Relaxed surfaces of V2Ga5 (P4/mbm)

Miller indices refer to the conventional cell with roughly a = 8.9 Å, c = 2.7 Å. A slab's termination, or an adsorbate's site, needn't be the most stable one. Unless it was free, the lattice is the bulk crystal's, which may come from another functional.

A (210) slab (80 Ga and 32 V atoms, net moment 3.1 μB), relaxed in RPBE:
112
Lattice="10.8709 0 0 0 20.3705 0 0 0 22.7082" pbc="T T F"
Ga 0.031 3.519 6.863
Ga 2.687 3.519 6.863
Ga -0.001 12.283 7.409
Ga 2.718 12.283 7.409
Ga 5.432 12.283 7.394
Ga 8.156 12.283 7.394
Ga 0.002 18.865 7.885
Ga 2.715 18.865 7.885
Ga 5.432 18.949 7.9
Ga 8.157 18.949 7.9
Ga 5.454 1.198 7.981
Ga 8.134 1.198 7.981
Ga 2.738 1.034 8.172
Ga 10.85 1.034 8.172
Ga 5.44 5.446 8.667
Ga 8.149 5.446 8.667
Ga 2.725 5.519 8.772
Ga 10.863 5.519 8.772
Ga 5.432 10.043 9.001
Ga 8.156 10.043 9.001
V 6.794 7.736 9.143
Ga -0.001 10.045 9.056
Ga 2.718 10.045 9.056
Ga 2.72 14.664 9.085
Ga 5.437 14.666 9.075
Ga 8.151 14.666 9.075
Ga 10.868 14.664 9.085
V 4.064 3.125 9.16
V 6.794 3.12 9.242
V 9.525 3.125 9.16
V 1.359 7.75 9.192
V 4.081 7.747 9.162
V 9.507 7.747 9.162
V 1.359 17.042 9.219
V 4.087 17.051 9.222
V 6.794 17.071 9.22
V 9.502 17.051 9.222
V 1.359 3.088 9.312
V 1.359 12.368 10.012
V 4.071 12.366 10.013
V 6.794 12.374 9.997
V 9.517 12.366 10.013
Ga 5.434 18.936 10.746
Ga 8.155 18.936 10.746
Ga 0.003 18.959 10.725
Ga 2.715 18.959 10.725
Ga 5.433 1.45 10.891
Ga 8.155 1.45 10.891
Ga 2.731 1.476 10.972
Ga 10.857 1.476 10.972
Ga 2.726 4.318 11.305
Ga 5.423 4.288 11.274
Ga 8.166 4.288 11.274
Ga 10.863 4.318 11.305
Ga 2.73 7.934 11.435
Ga 5.428 7.904 11.403
Ga 8.161 7.904 11.403
Ga 10.858 7.934 11.435
Ga 0.002 16.309 11.356
Ga 2.716 16.309 11.356
Ga 5.437 16.284 11.353
Ga 8.151 16.284 11.353
Ga 5.422 10.746 11.736
Ga 8.167 10.746 11.736
Ga 2.72 10.772 11.817
Ga 10.869 10.772 11.817
Ga 5.439 13.633 11.983
Ga 8.15 13.633 11.983
Ga 2.719 13.657 11.962
Ga 10.869 13.657 11.962
V 1.359 20.219 12.711
V 4.082 20.227 12.695
V 6.794 20.225 12.696
V 9.507 20.227 12.695
V 6.794 9.134 13.396
V 4.072 4.475 13.546
V 6.794 4.473 13.516
V 9.517 4.475 13.546
V 1.359 9.102 13.466
V 4.089 9.097 13.548
V 9.499 9.097 13.548
V 1.359 15.522 13.488
V 4.067 15.541 13.486
V 9.522 15.541 13.486
V 6.794 15.551 13.49
V 1.359 4.486 13.565
Ga 0.002 17.927 13.633
Ga 2.716 17.927 13.633
Ga 5.433 17.928 13.623
Ga 8.156 17.928 13.623
Ga 2.721 2.179 13.707
Ga 5.435 2.177 13.653
Ga 8.154 2.177 13.653
Ga 10.868 2.179 13.707
Ga 5.428 6.703 13.936
Ga 8.161 6.703 13.936
Ga 0.005 6.776 14.042
Ga 2.713 6.776 14.042
Ga 5.415 11.188 14.536
Ga 8.174 11.188 14.536
Ga 0.019 11.025 14.727
Ga 2.699 11.025 14.727
Ga 2.721 13.644 14.808
Ga 10.867 13.644 14.808
Ga 5.438 13.728 14.823
Ga 8.151 13.728 14.823
Ga 2.721 20.31 15.314
Ga 5.435 20.31 15.299
Ga 8.154 20.31 15.299
Ga 10.868 20.31 15.314
Ga 5.467 8.703 15.845
Ga 8.122 8.703 15.845

A (210) slab with H added as an adsorbate (80 Ga, 1 H and 32 V atoms, net moment 3.2 μB), relaxed in RPBE with the first 66 atoms held:
113
Lattice="10.8709 0 0 0 20.3705 0 0 0 22.7082" pbc="T T F"
Ga 0.031 3.519 5.613
Ga 2.687 3.519 5.613
Ga 5.432 12.283 6.144
Ga 8.156 12.283 6.144
Ga -0.001 12.283 6.159
Ga 2.718 12.283 6.159
Ga 0.002 18.865 6.635
Ga 2.715 18.865 6.635
Ga 5.432 18.949 6.65
Ga 8.157 18.949 6.65
Ga 5.454 1.198 6.731
Ga 8.134 1.198 6.731
Ga 2.738 1.034 6.922
Ga 10.85 1.034 6.922
Ga 5.44 5.446 7.417
Ga 8.149 5.446 7.417
Ga 2.725 5.519 7.522
Ga 10.863 5.519 7.522
Ga -0.001 10.045 7.806
Ga 2.718 10.045 7.806
Ga 5.432 10.043 7.751
Ga 8.156 10.043 7.751
Ga 2.72 14.664 7.835
Ga 5.437 14.666 7.825
Ga 8.151 14.666 7.825
Ga 10.868 14.664 7.835
V 4.064 3.125 7.91
V 9.525 3.125 7.91
V 1.359 7.75 7.942
V 4.081 7.747 7.912
V 6.794 7.736 7.893
V 9.507 7.747 7.912
V 6.794 3.12 7.992
V 1.359 17.042 7.969
V 4.087 17.051 7.972
V 6.794 17.071 7.97
V 9.502 17.051 7.972
V 1.359 3.088 8.062
V 6.794 12.374 8.747
V 1.359 12.368 8.762
V 4.071 12.366 8.763
V 9.517 12.366 8.763
Ga 5.434 18.936 9.496
Ga 8.155 18.936 9.496
Ga 0.003 18.959 9.475
Ga 2.715 18.959 9.475
Ga 5.433 1.45 9.641
Ga 8.155 1.45 9.641
Ga 2.731 1.476 9.722
Ga 10.857 1.476 9.722
Ga 5.423 4.288 10.024
Ga 8.166 4.288 10.024
Ga 2.726 4.318 10.055
Ga 10.863 4.318 10.055
Ga 0.002 16.309 10.106
Ga 2.716 16.309 10.106
Ga 5.437 16.284 10.103
Ga 8.151 16.284 10.103
Ga 2.73 7.934 10.185
Ga 5.428 7.904 10.153
Ga 8.161 7.904 10.153
Ga 10.858 7.934 10.185
Ga 5.422 10.746 10.486
Ga 8.167 10.746 10.486
Ga 2.72 10.772 10.567
Ga 10.869 10.772 10.567
Ga 5.439 13.63 10.739
Ga 8.149 13.631 10.738
Ga 2.721 13.657 10.715
Ga 10.869 13.658 10.714
V 4.083 20.231 11.443
V 6.794 20.229 11.443
V 1.362 20.215 11.474
V 9.505 20.224 11.457
V 6.794 9.12 12.142
V 1.364 9.102 12.213
V 1.36 15.52 12.238
V 4.066 15.544 12.238
V 9.522 15.542 12.236
V 6.794 15.554 12.24
Ga 0.001 2.12 12.344
V 4.066 4.467 12.299
V 6.801 4.464 12.27
V 9.576 4.46 12.347
V 4.085 9.086 12.3
V 9.494 9.096 12.303
Ga 5.435 2.175 12.407
Ga 8.158 2.178 12.417
V 1.3 4.473 12.365
Ga 0.002 17.91 12.375
Ga 2.72 17.922 12.388
Ga 5.433 17.929 12.373
Ga 8.153 17.924 12.379
Ga 2.717 2.18 12.467
Ga 5.43 6.69 12.68
Ga 8.172 6.686 12.684
Ga 0.008 6.822 12.712
Ga 2.704 6.764 12.798
Ga 5.411 11.19 13.271
Ga 8.176 11.19 13.275
Ga 0.019 11.023 13.469
Ga 2.699 11.025 13.472
H 10.865 4.468 13.636
Ga 10.867 13.649 13.566
Ga 2.723 13.65 13.564
Ga 5.437 13.731 13.575
Ga 8.15 13.731 13.57
Ga 10.866 20.226 14.064
Ga 2.729 20.307 14.074
Ga 5.434 20.298 14.053
Ga 8.144 20.311 14.057
Ga 5.454 8.711 14.591
Ga 8.102 8.694 14.58
